Relaxed structures from a DFT study of the N vacancy at the I2 stacking fault on (0001) in InN (P63mc)

They can include metastable forms and reference structures, such as a clean host or a free molecule. Learned potentials proposed many of the starting structures, and made any amorphous part.

A guest at one site (In96N95, charge +1), relaxed in r2SCAN:
191
Lattice="10.6427 -6.1446 0 0 12.2892 0 -1.7738 -1.0241 22.9259" pbc="T T T"
N 5.321 -3.072 2.155
N 8.87 -3.073 2.157
N 0.001 0 2.157
N 3.548 0 2.158
N 7.095 0 2.155
N 1.774 3.072 2.158
N 5.322 3.072 2.157
N 8.87 3.072 2.155
N 0 6.144 2.155
N 3.548 6.144 2.155
N 7.096 6.145 2.155
N 1.774 9.217 2.157
In 8.869 -5.121 2.844
In 3.548 -2.049 2.845
In 7.095 -2.048 2.842
In 1.774 1.024 2.843
In 5.322 1.023 2.845
In 8.869 1.024 2.843
In 0 4.096 2.844
In 3.548 4.097 2.844
In 7.096 4.097 2.842
In 1.774 7.168 2.842
In 5.322 7.168 2.843
In 0 10.241 2.845
N 8.871 -5.122 5.02
N 3.549 -2.047 5.02
N 7.096 -2.049 5.015
N 1.775 1.024 5.021
N 5.321 1.023 5.02
N 8.87 1.024 5.016
N 0.002 4.095 5.02
N 3.547 4.095 5.02
N 7.097 4.096 5.015
N 1.775 7.168 5.015
N 5.322 7.168 5.016
N 0.001 10.242 5.02
In 5.324 -3.073 5.702
In 8.868 -3.072 5.701
In 0.001 0 5.698
In 3.549 0 5.698
In 7.098 -0.001 5.702
In 1.775 3.072 5.698
In 5.324 3.073 5.7
In 8.869 3.071 5.702
In 0.001 6.146 5.702
In 3.549 6.146 5.701
In 7.095 6.143 5.702
In 1.775 9.214 5.701
N 5.321 -3.071 7.875
N 8.869 -3.072 7.873
N 0.009 0.004 7.89
N 3.542 0.004 7.89
N 7.094 0 7.875
N 1.776 3.064 7.89
N 5.325 3.073 7.873
N 8.873 3.074 7.875
N 0.002 6.141 7.875
N 3.549 6.142 7.875
N 7.099 6.145 7.875
N 1.776 9.215 7.873
In 1.776 1.024 8.54
In 8.865 -5.116 8.563
In 3.547 -2.056 8.563
In 7.095 -2.048 8.565
In 5.329 1.029 8.563
In 8.871 1.024 8.564
In -0.006 4.098 8.563
In 3.557 4.098 8.563
In 7.098 4.097 8.565
In 1.775 7.166 8.565
In 5.323 7.168 8.564
In 0.004 10.233 8.563
N 8.892 -5.122 10.742
N 3.538 -2.029 10.742
N 7.097 -2.05 10.741
N 5.3 1.023 10.741
N 8.87 1.023 10.742
N 0.012 4.077 10.742
N 3.537 4.078 10.741
N 7.095 4.095 10.741
N 1.775 7.169 10.741
N 5.322 7.169 10.742
N 0.011 10.26 10.741
In 1.775 -1.015 11.446
In 8.87 -1.028 11.45
In 0.01 2.042 11.445
In 3.54 2.043 11.445
In 7.094 2.049 11.45
In 5.322 5.118 11.45
In 0.003 8.194 11.45
In 7.099 -4.096 11.45
In 5.327 -1.027 11.453
In 1.775 5.125 11.453
In 8.865 5.117 11.453
In 3.546 8.194 11.45
N 7.099 -4.1 13.617
N 1.774 -1.011 13.601
N 5.324 -1.026 13.618
N 8.874 -1.026 13.616
N 0.012 2.041 13.6
N 3.535 2.041 13.6
N 7.091 2.044 13.616
N 1.774 5.123 13.618
N 5.316 5.118 13.616
N 8.867 5.119 13.618
N -0.001 8.197 13.616
N 3.549 8.198 13.616
In 5.325 -3.074 14.327
In 8.869 -3.073 14.32
In -0.007 -0.004 14.328
In 3.554 -0.004 14.328
In 7.098 -0.003 14.327
In 1.774 3.08 14.328
In 5.321 3.072 14.32
In 8.865 3.07 14.327
In 0.001 6.148 14.327
In 3.547 6.148 14.327
In 7.092 6.141 14.327
In 1.774 9.217 14.32
N 5.322 -3.073 16.488
N 8.873 -3.075 16.481
N 0 0 16.486
N 3.546 0 16.486
N 7.095 -0.002 16.488
N 1.773 3.071 16.486
N 5.316 3.069 16.481
N 8.866 3.072 16.488
N 0 6.146 16.488
N 3.546 6.146 16.488
N 7.093 6.143 16.488
N 1.773 9.222 16.481
In 7.096 -4.098 17.187
In 1.773 -1.023 17.191
In 5.322 -1.025 17.189
In 8.87 -1.026 17.187
In 0.001 2.047 17.192
In 3.546 2.047 17.192
In 7.093 2.047 17.187
In 1.773 5.122 17.189
In 5.319 5.119 17.187
In 8.867 5.12 17.189
In -0.001 8.195 17.187
In 3.547 8.195 17.187
N 7.095 -4.096 19.352
N 1.773 -1.024 19.354
N 5.32 -1.024 19.353
N 8.869 -1.025 19.352
N 0 2.048 19.354
N 3.547 2.048 19.355
N 7.094 2.048 19.352
N 1.773 5.12 19.353
N 5.321 5.119 19.352
N 8.869 5.121 19.353
N 0 8.193 19.352
N 3.546 8.194 19.352
In 5.321 -3.073 20.05
In 7.095 0 20.049
In 8.868 3.072 20.049
In -0.001 6.145 20.05
In 3.547 6.145 20.049
In 7.094 6.144 20.049
In 8.868 -3.073 20.052
In -0.001 0 20.053
In 3.547 0 20.052
In 1.773 3.072 20.052
In 5.321 3.072 20.052
In 1.773 9.217 20.051
N 5.321 -3.073 22.218
N 8.869 -3.073 22.219
N 0 0 22.22
N 3.547 0 22.219
N 7.095 0 22.217
N 1.773 3.072 22.22
N 5.321 3.072 22.219
N 8.869 3.072 22.217
N 0 6.145 22.218
N 3.547 6.145 22.217
N 7.095 6.144 22.217
N 1.773 9.217 22.219
In 7.095 -4.097 22.911
In 1.774 -1.024 22.912
In 5.321 -1.024 22.91
In 8.869 -1.024 22.91
In 0 2.048 22.912
In 3.547 2.048 22.912
In 7.095 2.048 22.91
In 1.774 5.121 22.91
In 5.321 5.121 22.91
In 8.868 5.12 22.911
In 0 8.193 22.911
In 3.547 8.193 22.91

A guest at one site (In96N95, charge +1), relaxed in r2SCAN:
191
Lattice="10.6427 -6.1446 0 0 12.2892 0 -1.7738 -1.0241 22.9259" pbc="T T T"
N 5.322 -3.072 2.153
N 8.869 -3.072 2.153
N 0 0 2.152
N 3.547 0 2.156
N 7.095 0 2.155
N 1.774 3.072 2.156
N 5.321 3.072 2.157
N 8.87 3.072 2.155
N 0 6.145 2.153
N 3.548 6.145 2.155
N 7.095 6.145 2.155
N 1.774 9.217 2.153
In 8.87 -5.12 2.846
In 3.548 -2.049 2.846
In 7.095 -2.048 2.846
In 1.773 1.024 2.848
In 5.321 1.024 2.848
In 8.869 1.024 2.847
In 0 4.097 2.846
In 3.547 4.097 2.848
In 7.096 4.097 2.847
In 1.774 7.169 2.846
In 5.321 7.169 2.847
In 0.001 10.242 2.846
N 8.87 -5.121 5.017
N 3.548 -2.048 5.017
N 7.095 -2.047 5.017
N 1.774 1.024 5.019
N 5.321 1.024 5.019
N 8.868 1.024 5.018
N 0 4.097 5.017
N 3.547 4.096 5.019
N 7.095 4.096 5.018
N 1.774 7.168 5.017
N 5.321 7.168 5.018
N 0.001 10.242 5.017
In 5.322 -3.072 5.704
In 8.869 -3.072 5.704
In 0.001 0.001 5.708
In 3.548 0 5.705
In 7.095 0 5.707
In 1.773 3.073 5.705
In 5.322 3.073 5.705
In 8.87 3.073 5.704
In 0 6.145 5.704
In 3.548 6.144 5.707
In 7.096 6.145 5.704
In 1.774 9.217 5.704
N 5.321 -3.074 7.876
N 8.868 -3.071 7.876
N 0.004 0.002 7.884
N 3.548 0 7.881
N 7.092 0.002 7.884
N 1.774 3.073 7.881
N 5.322 3.073 7.881
N 8.871 3.073 7.876
N -0.001 6.145 7.876
N 3.548 6.141 7.884
N 7.097 6.146 7.876
N 1.774 9.215 7.876
In 8.869 -5.118 8.566
In 3.548 -2.052 8.564
In 7.094 -2.049 8.566
In 1.776 1.026 8.564
In 5.319 1.026 8.564
In 8.869 1.026 8.566
In -0.003 4.098 8.564
In 3.548 4.094 8.564
In 7.099 4.098 8.564
In 1.772 7.168 8.566
In 5.323 7.168 8.566
In 0.002 10.24 8.566
N 8.872 -5.118 10.746
N 3.548 -2.05 10.743
N 7.092 -2.047 10.746
N 8.866 1.026 10.746
N -0.002 4.097 10.743
N 7.097 4.098 10.743
N 1.774 7.165 10.746
N 5.322 7.166 10.746
N 0.003 10.242 10.746
N 1.783 1.029 10.763
N 5.313 1.029 10.762
N 3.548 4.087 10.762
In 7.095 -4.096 11.443
In 1.777 -1.031 11.441
In 5.318 -1.031 11.441
In 8.867 -1.023 11.441
In 3.548 2.048 11.428
In -0.005 2.054 11.441
In 7.1 2.054 11.44
In 1.766 5.122 11.441
In 5.329 5.122 11.44
In 8.871 5.122 11.441
In 0 8.193 11.443
In 3.548 8.19 11.441
N 7.095 -4.096 13.62
N 1.786 -1.004 13.619
N 5.309 -1.004 13.619
N 8.869 -1.025 13.616
N 0.023 2.049 13.619
N 7.072 2.049 13.619
N 1.785 5.1 13.619
N 5.31 5.1 13.619
N 8.868 5.12 13.616
N 0 8.192 13.62
N 3.547 8.193 13.616
In 5.318 -3.071 14.324
In 8.872 -3.07 14.324
In -0.004 -0.003 14.324
In 3.547 0.016 14.321
In 7.099 -0.002 14.324
In 1.788 3.064 14.321
In 5.306 3.064 14.32
In 8.865 3.074 14.324
In 0 6.14 14.324
In 3.547 6.149 14.324
In 7.095 6.14 14.324
In 1.777 9.218 14.324
N 5.32 -3.069 16.485
N 8.872 -3.074 16.484
N -0.002 -0.001 16.484
N 3.547 0.015 16.471
N 7.097 -0.001 16.484
N 1.787 3.065 16.471
N 5.308 3.065 16.47
N 8.865 3.071 16.484
N 0.003 6.142 16.484
N 3.547 6.147 16.484
N 7.092 6.142 16.484
N 1.774 9.221 16.484
In 7.095 -4.096 17.185
In 1.769 -1.023 17.184
In 5.325 -1.023 17.184
In 8.871 -1.025 17.189
In -0.001 2.044 17.184
In 3.547 2.048 17.214
In 7.096 2.044 17.184
In 1.777 5.123 17.184
In 5.318 5.123 17.184
In 8.867 5.119 17.189
In 0 8.193 17.185
In 3.547 8.195 17.189
N 7.095 -4.096 19.348
N 1.777 -1.022 19.345
N 5.318 -1.022 19.345
N 0.003 2.05 19.345
N 7.092 2.05 19.345
N 1.774 5.117 19.345
N 5.321 5.117 19.345
N 0 8.193 19.348
N 8.868 -1.024 19.35
N 3.548 2.048 19.364
N 8.869 5.121 19.35
N 3.547 8.192 19.35
In 5.321 -3.072 20.049
In 8.869 -3.073 20.049
In 0.001 0 20.049
In 7.094 0 20.049
In 8.868 3.072 20.049
In 0 6.144 20.049
In 3.547 6.144 20.049
In 7.094 6.144 20.049
In 1.773 9.217 20.049
In 3.547 -0.003 20.059
In 1.771 3.074 20.059
In 5.324 3.074 20.059
N 5.321 -3.072 22.214
N 8.869 -3.073 22.214
N 0 0 22.213
N 3.547 0 22.22
N 7.095 0 22.214
N 1.773 3.072 22.22
N 5.322 3.072 22.22
N 8.868 3.072 22.213
N 0.001 6.144 22.214
N 3.547 6.144 22.214
N 7.094 6.144 22.213
N 1.773 9.218 22.214
In 3.548 -4.096 22.91
In 7.095 -4.096 22.911
In 1.772 -1.025 22.914
In 5.322 -1.025 22.914
In -0.001 2.047 22.914
In 3.547 2.048 22.916
In 7.096 2.047 22.914
In -1.773 5.12 22.91
In 1.774 5.122 22.914
In 5.321 5.122 22.914
In 8.869 5.12 22.91
In 0 8.193 22.911

A guest at one site (In96N95, charge +1), relaxed in r2SCAN:
191
Lattice="10.6427 -6.1446 0 0 12.2892 0 -1.7738 -1.0241 22.9259" pbc="T T T"
N 5.322 -3.072 2.153
N 8.869 -3.075 2.16
N 0 0 2.159
N 3.545 0.002 2.16
N 7.096 0 2.154
N 1.774 3.069 2.16
N 5.322 3.072 2.153
N 8.872 3.074 2.16
N 0 6.145 2.153
N 3.548 6.145 2.154
N 7.098 6.146 2.16
N 1.771 9.219 2.16
In 8.871 -5.122 2.841
In 3.55 -2.049 2.839
In 7.094 -2.048 2.839
In 1.772 1.023 2.841
In 5.323 1.025 2.839
In 8.869 1.023 2.839
In 0 4.099 2.839
In 3.549 4.097 2.839
In 7.094 4.096 2.839
In 1.774 7.168 2.839
In 5.321 7.169 2.839
In 0 10.244 2.841
N 8.879 -5.126 5.034
N 3.55 -2.049 5.012
N 7.097 -2.049 5.013
N 1.764 1.019 5.034
N 5.319 1.023 5.014
N 8.869 1.027 5.014
N 0 4.1 5.012
N 3.545 4.095 5.014
N 7.093 4.095 5.012
N 1.774 7.172 5.014
N 5.324 7.168 5.014
N 0 10.253 5.035
In 5.324 -3.074 5.701
In 8.872 -3.064 5.698
In 0 0.001 5.706
In 3.554 -0.006 5.698
In 7.095 0 5.699
In 1.771 3.081 5.698
In 5.319 3.071 5.701
In 8.861 3.071 5.698
In 0 6.148 5.701
In 3.548 6.145 5.699
In 7.09 6.139 5.698
In 1.782 9.215 5.698
N 5.324 -3.073 7.87
N 8.882 -3.09 7.87
N 3.526 -0.002 7.87
N 7.095 0 7.871
N 1.761 3.055 7.87
N 5.319 3.071 7.87
N 8.878 3.093 7.87
N 0 6.148 7.87
N 3.548 6.145 7.871
N 7.118 6.142 7.87
N 1.765 9.238 7.87
In 8.878 -5.125 8.564
In 3.554 -2.052 8.578
In 7.097 -2.051 8.572
In 1.766 1.02 8.564
In 5.319 1.024 8.572
In 8.871 1.026 8.572
In 0 4.104 8.577
In 3.546 4.094 8.572
In 7.089 4.093 8.577
In 1.773 7.171 8.572
In 5.325 7.169 8.572
In 0 10.25 8.565
N 8.883 -5.128 10.72
N 3.551 -2.05 10.743
N 7.101 -2.05 10.739
N 1.761 1.016 10.72
N 5.317 1.02 10.739
N 8.868 1.03 10.739
N 0 4.1 10.743
N 3.542 4.095 10.739
N 7.092 4.095 10.743
N 1.775 7.175 10.739
N 5.326 7.165 10.739
N 0 10.256 10.721
In 7.097 -4.097 11.444
In 3.547 2.048 11.444
In 0 8.194 11.445
In 1.781 -1.028 11.452
In 5.326 -1.027 11.453
In 8.87 -1.019 11.453
In 7.091 2.046 11.453
In 0 2.056 11.452
In 1.774 5.126 11.453
In 5.317 5.118 11.453
In 8.862 5.117 11.452
In 3.553 8.191 11.453
N 7.101 -4.1 13.611
N 1.773 -1.024 13.615
N 5.323 -1.026 13.621
N 8.87 -1.022 13.62
N 0 2.047 13.615
N 3.541 2.044 13.611
N 7.093 2.047 13.62
N 1.773 5.123 13.621
N 5.32 5.119 13.62
N 8.87 5.121 13.615
N 0 8.2 13.611
N 3.55 8.192 13.62
In 5.326 -3.075 14.325
In 8.87 -3.071 14.325
In 0 0 14.326
In 3.549 -0.002 14.325
In 7.095 0 14.329
In 1.773 3.074 14.325
In 5.317 3.07 14.324
In 8.867 3.072 14.325
In 0 6.149 14.325
In 3.548 6.144 14.328
In 7.094 6.142 14.325
In 1.776 9.217 14.325
N 5.323 -3.074 16.489
N 8.869 -3.072 16.489
N 0 0 16.489
N 3.547 -0.001 16.489
N 7.095 0 16.492
N 1.773 3.072 16.489
N 5.32 3.071 16.489
N 8.869 3.073 16.489
N 0 6.147 16.489
N 3.548 6.144 16.492
N 7.095 6.144 16.489
N 1.774 9.217 16.489
In 7.096 -4.097 17.189
In 1.774 -1.024 17.188
In 5.322 -1.025 17.188
In 8.87 -1.024 17.188
In 0 2.048 17.188
In 3.547 2.048 17.189
In 7.095 2.049 17.187
In 1.773 5.121 17.188
In 5.322 5.119 17.187
In 8.869 5.12 17.189
In 0 8.194 17.189
In 3.548 8.193 17.188
N 7.096 -4.097 19.356
N 1.774 -1.024 19.356
N 5.321 -1.024 19.355
N 8.87 -1.024 19.356
N 0 2.048 19.356
N 3.548 2.048 19.357
N 7.095 2.049 19.355
N 1.774 5.12 19.355
N 5.322 5.12 19.355
N 8.869 5.121 19.356
N 0 8.193 19.356
N 3.548 8.193 19.356
In 5.322 -3.073 20.049
In 8.869 -3.073 20.05
In 0 0 20.049
In 3.547 -0.001 20.049
In 7.095 0 20.048
In 1.773 3.072 20.049
In 5.322 3.072 20.05
In 8.869 3.072 20.049
In 0 6.145 20.049
In 3.548 6.144 20.048
In 7.095 6.144 20.049
In 1.774 9.217 20.05
N 5.323 -3.073 22.22
N 8.869 -3.073 22.221
N 0 0 22.221
N 3.547 -0.001 22.22
N 7.095 0.001 22.219
N 1.773 3.072 22.22
N 5.322 3.073 22.221
N 8.869 3.073 22.221
N 0 6.146 22.22
N 3.549 6.144 22.219
N 7.096 6.144 22.221
N 1.773 9.217 22.221
In 7.095 -4.097 22.909
In 1.773 -1.024 22.91
In 5.322 -1.024 22.906
In 8.869 -1.023 22.906
In 0 2.048 22.91
In 3.547 2.048 22.906
In 7.096 2.048 22.91
In 1.774 5.121 22.907
In 5.322 5.121 22.91
In 8.869 5.121 22.908
In 0 8.193 22.91
In 3.548 8.192 22.906

A guest at one site (In96N95, charge +1), relaxed in r2SCAN:
191
Lattice="10.6427 -6.1446 0 0 12.2892 0 -1.7738 -1.0241 22.9259" pbc="T T T"
N 5.32 -3.072 2.149
N 8.869 -3.073 2.149
N 7.095 0.001 2.15
N 5.321 3.072 2.149
N 8.87 3.073 2.149
N 0 6.144 2.149
N 3.548 6.144 2.15
N 7.096 6.145 2.149
N 1.774 9.217 2.149
N 0 0 2.156
N 3.548 0 2.156
N 1.774 3.073 2.156
In 7.095 -2.048 2.846
In 8.869 1.024 2.847
In 7.096 4.097 2.846
In 1.774 7.168 2.846
In 5.322 7.169 2.847
In 8.868 -5.12 2.851
In 3.547 -2.049 2.85
In 1.774 1.024 2.852
In 5.322 1.025 2.85
In -0.001 4.097 2.85
In 3.549 4.097 2.85
In 0 10.24 2.851
N 8.869 -5.12 5.018
N 3.547 -2.048 5.017
N 7.095 -2.049 5.014
N 1.774 1.024 5.019
N 5.321 1.025 5.017
N 8.87 1.025 5.015
N 0 4.096 5.017
N 3.548 4.096 5.017
N 7.096 4.097 5.014
N 1.773 7.169 5.014
N 5.322 7.169 5.015
N 0 10.241 5.018
In 5.321 -3.072 5.709
In 8.869 -3.072 5.71
In 0 0 5.711
In 3.548 0 5.71
In 7.096 0 5.707
In 1.774 3.073 5.71
In 5.323 3.074 5.71
In 8.869 3.073 5.709
In 0 6.144 5.709
In 3.548 6.145 5.707
In 7.095 6.145 5.709
In 1.774 9.217 5.71
N 5.319 -3.071 7.88
N 8.869 -3.072 7.88
N 0 0 7.882
N 3.548 0.001 7.881
N 7.096 0 7.876
N 1.775 3.072 7.881
N 5.325 3.074 7.88
N 8.87 3.072 7.88
N 0 6.142 7.88
N 3.548 6.145 7.876
N 7.096 6.145 7.88
N 1.774 9.217 7.881
In 8.869 -5.12 8.572
In 3.546 -2.047 8.574
In 7.094 -2.047 8.569
In 1.774 1.024 8.572
In 5.323 1.025 8.569
In 8.869 1.023 8.569
In 0 4.094 8.574
In 3.549 4.098 8.569
In 7.098 4.098 8.574
In 1.774 7.167 8.569
In 5.321 7.169 8.569
In 0 10.241 8.572
N 7.094 -2.047 10.747
N 5.324 1.025 10.747
N 8.87 1.022 10.747
N 3.551 4.097 10.747
N 1.774 7.166 10.747
N 5.32 7.17 10.747
N 8.869 -5.12 10.754
N 3.543 -2.045 10.757
N 1.775 1.024 10.754
N 0.001 4.09 10.757
N 7.102 4.1 10.757
N 0.001 10.24 10.754
In 7.092 -4.094 11.442
In 1.77 -1.022 11.447
In 5.322 -1.022 11.444
In 8.868 -1.026 11.444
In 0.001 2.043 11.447
In 7.098 2.047 11.444
In 3.552 2.05 11.442
In 1.776 5.119 11.444
In 5.322 5.123 11.444
In 8.874 5.123 11.447
In 0.001 8.188 11.442
In 3.546 8.191 11.444
N 7.093 -4.095 13.621
N 1.763 -1.018 13.646
N 5.32 -1.023 13.624
N 8.869 -1.028 13.624
N 0.001 2.034 13.646
N 3.551 2.049 13.621
N 7.099 2.049 13.624
N 1.775 5.116 13.624
N 5.325 5.122 13.624
N 8.881 5.127 13.646
N 0.001 8.189 13.621
N 3.545 8.193 13.624
In 5.319 -3.071 14.315
In 8.862 -3.072 14.315
In 0.001 -0.001 14.331
In 3.554 0.006 14.315
In 7.096 -0.001 14.317
In 1.783 3.073 14.315
In 5.326 3.074 14.315
In 8.872 3.064 14.315
In 0.001 6.14 14.315
In 3.548 6.144 14.317
In 7.091 6.15 14.315
In 1.772 9.208 14.315
N 5.32 -3.072 16.484
N 8.88 -3.094 16.487
N 3.525 0.001 16.487
N 7.096 -0.001 16.488
N 1.764 3.05 16.487
N 5.324 3.073 16.484
N 8.883 3.091 16.487
N 0.001 6.142 16.484
N 3.548 6.144 16.488
N 7.119 6.145 16.487
N 1.762 9.236 16.487
In 7.09 -4.094 17.188
In 1.761 -1.017 17.178
In 5.318 -1.026 17.185
In 8.873 -1.028 17.185
In 0.001 2.032 17.178
In 3.555 2.051 17.188
In 7.097 2.051 17.185
In 1.772 5.117 17.185
In 5.326 5.119 17.185
In 8.883 5.128 17.178
In 0.001 8.185 17.188
In 3.547 8.196 17.185
N 7.093 -4.096 19.347
N 1.761 -1.017 19.33
N 5.318 -1.023 19.346
N 8.87 -1.029 19.346
N 0.001 2.032 19.33
N 3.551 2.049 19.347
N 7.099 2.05 19.346
N 1.774 5.116 19.346
N 5.326 5.121 19.346
N 8.883 5.128 19.329
N 0.001 8.189 19.347
N 3.545 8.195 19.346
In 8.866 -3.075 20.045
In 3.549 0.003 20.045
In 7.096 -0.001 20.046
In 1.778 3.07 20.045
In 8.873 3.069 20.045
In 3.548 6.144 20.046
In 7.095 6.148 20.045
In 1.771 9.214 20.045
In 5.319 -3.071 20.051
In 0.001 -0.001 20.075
In 5.325 3.073 20.05
In 0.001 6.141 20.051
N 5.322 -3.073 22.212
N 8.872 -3.075 22.206
N 0 0 22.225
N 3.544 -0.002 22.206
N 7.095 0 22.209
N 1.771 3.07 22.206
N 5.321 3.072 22.212
N 8.87 3.076 22.206
N 0 6.145 22.212
N 3.548 6.144 22.209
N 7.099 6.143 22.206
N 1.774 9.22 22.206
In 7.096 -4.097 22.91
In 1.777 -1.026 22.921
In 5.321 -1.024 22.911
In 8.869 -1.025 22.91
In 3.547 2.047 22.91
In 7.096 2.048 22.91
In 0 2.051 22.921
In 1.774 5.119 22.911
In 5.322 5.121 22.91
In 8.866 5.119 22.921
In 0 8.194 22.91
In 3.547 8.192 22.91

A guest at one site (In96N95, charge +1), relaxed in r2SCAN:
191
Lattice="10.6427 -6.1446 0 0 12.2892 0 -1.7738 -1.0241 22.9259" pbc="T T T"
N 5.323 -3.072 2.145
N 8.881 -3.091 2.146
N 3.524 0 2.146
N 7.095 0.001 2.148
N 1.761 3.054 2.147
N 5.319 3.073 2.145
N 8.88 3.095 2.147
N 0 6.148 2.145
N 3.547 6.146 2.148
N 7.118 6.145 2.147
N 1.763 9.239 2.147
In 8.881 -5.127 2.839
In 3.553 -2.05 2.847
In 7.096 -2.05 2.845
In 1.759 1.017 2.838
In 5.317 1.026 2.845
In 8.872 1.028 2.845
In 0 4.104 2.847
In 3.546 4.094 2.845
In 7.089 4.094 2.848
In 1.771 7.173 2.845
In 5.324 7.171 2.845
In 0 10.259 2.838
N 8.882 -5.127 4.99
N 3.55 -2.048 5.007
N 7.098 -2.049 5.006
N 1.76 1.018 4.989
N 5.317 1.024 5.006
N 8.869 1.03 5.006
N 0 4.1 5.007
N 3.544 4.095 5.006
N 7.093 4.097 5.008
N 1.773 7.174 5.006
N 5.325 7.169 5.006
N 0 10.258 4.99
In 5.324 -3.072 5.711
In 8.872 -3.068 5.706
In 0 0.001 5.736
In 3.548 -0.002 5.706
In 7.095 0.002 5.707
In 1.771 3.076 5.706
In 5.319 3.072 5.711
In 8.865 3.075 5.706
In 0 6.149 5.711
In 3.547 6.146 5.707
In 7.094 6.142 5.706
In 1.777 9.22 5.706
N 5.321 -3.07 7.872
N 8.869 -3.075 7.867
N 0 0.002 7.886
N 3.544 0.003 7.867
N 7.095 0.002 7.87
N 1.773 3.07 7.867
N 5.322 3.074 7.872
N 8.872 3.076 7.867
N 0 6.145 7.872
N 3.547 6.146 7.87
N 7.099 6.148 7.867
N 1.77 9.221 7.867
In 8.866 -5.117 8.584
In 3.546 -2.046 8.574
In 7.095 -2.047 8.574
In 1.776 1.027 8.585
In 5.321 1.025 8.574
In 8.869 1.026 8.574
In 0 4.097 8.574
In 3.547 4.098 8.574
In 7.096 4.099 8.574
In 1.774 7.171 8.574
In 5.321 7.17 8.574
In 0 10.239 8.584
N 3.546 -2.046 10.744
N 7.095 -2.047 10.745
N 5.32 1.025 10.745
N 8.868 1.026 10.745
N 0 4.097 10.744
N 3.547 4.098 10.745
N 7.095 4.098 10.744
N 1.773 7.171 10.745
N 5.321 7.17 10.745
N 8.868 -5.119 10.751
N 1.774 1.026 10.751
N -0.001 10.242 10.751
In 7.093 -4.094 11.454
In 1.774 -1.023 11.456
In 5.321 -1.023 11.451
In 8.869 -1.023 11.452
In 7.094 2.05 11.451
In -0.001 2.05 11.456
In 3.549 2.05 11.455
In 1.773 5.122 11.451
In 5.321 5.121 11.451
In 8.867 5.121 11.456
In -0.001 8.192 11.454
In 3.547 8.194 11.452
N 7.094 -4.095 13.627
N 1.773 -1.023 13.628
N 5.32 -1.023 13.625
N 8.868 -1.023 13.625
N -0.001 2.049 13.628
N 3.548 2.05 13.628
N 7.094 2.05 13.625
N 1.773 5.121 13.625
N 5.321 5.121 13.625
N 8.868 5.121 13.629
N -0.001 8.194 13.627
N 3.546 8.194 13.625
In 5.32 -3.071 14.325
In 8.867 -3.071 14.326
In -0.001 0.001 14.327
In 3.547 0.001 14.325
In 7.094 0.001 14.324
In 1.773 3.074 14.325
In 5.321 3.074 14.326
In 8.868 3.073 14.326
In -0.001 6.145 14.325
In 3.547 6.145 14.324
In 7.094 6.146 14.326
In 1.773 9.217 14.326
N 5.321 -3.072 16.496
N 8.868 -3.072 16.498
N -0.001 0.001 16.498
N 3.546 0 16.496
N 7.094 0.002 16.495
N 1.772 3.073 16.496
N 5.321 3.074 16.497
N 8.868 3.073 16.497
N -0.001 6.146 16.496
N 3.547 6.145 16.495
N 7.094 6.145 16.497
N 1.772 9.218 16.498
In 7.094 -4.096 17.186
In 1.773 -1.023 17.186
In 5.321 -1.023 17.183
In 8.868 -1.023 17.183
In -0.001 2.049 17.186
In 3.546 2.049 17.183
In 7.095 2.049 17.186
In 1.773 5.122 17.183
In 5.321 5.122 17.186
In 8.868 5.121 17.184
In -0.002 8.194 17.186
In 3.547 8.193 17.183
N 7.095 -4.099 19.362
N 1.77 -1.022 19.362
N 5.321 -1.023 19.355
N 8.868 -1.023 19.355
N -0.001 2.046 19.362
N 3.547 2.049 19.355
N 7.097 2.051 19.362
N 1.773 5.122 19.355
N 5.323 5.123 19.362
N 8.868 5.121 19.361
N -0.003 8.195 19.362
N 3.547 8.194 19.355
In 5.32 -3.071 20.041
In 8.868 -3.069 20.041
In -0.003 0 20.043
In 3.548 0.002 20.041
In 7.094 0 20.041
In 1.774 3.074 20.041
In 5.319 3.072 20.041
In 8.868 3.076 20.043
In -0.001 6.144 20.041
In 3.546 6.146 20.041
In 7.097 6.144 20.043
In 1.775 9.217 20.041
N 5.323 -3.072 22.215
N 8.868 -3.069 22.214
N -0.011 -0.005 22.236
N 3.545 0 22.215
N 7.095 0.004 22.215
N 1.771 3.072 22.215
N 5.319 3.072 22.214
N 8.868 3.085 22.236
N -0.001 6.148 22.215
N 3.549 6.144 22.215
N 7.105 6.14 22.236
N 1.775 9.217 22.214
In 8.869 -7.168 22.908
In 7.097 -4.087 22.9
In 1.779 -1.029 22.9
In 5.321 -1.023 22.902
In 8.868 -1.02 22.901
In 3.544 2.048 22.901
In 7.087 2.047 22.9
In -0.003 2.057 22.9
In 1.773 5.122 22.902
In 5.315 5.116 22.9
In 0.007 8.192 22.9
In 3.55 8.192 22.901
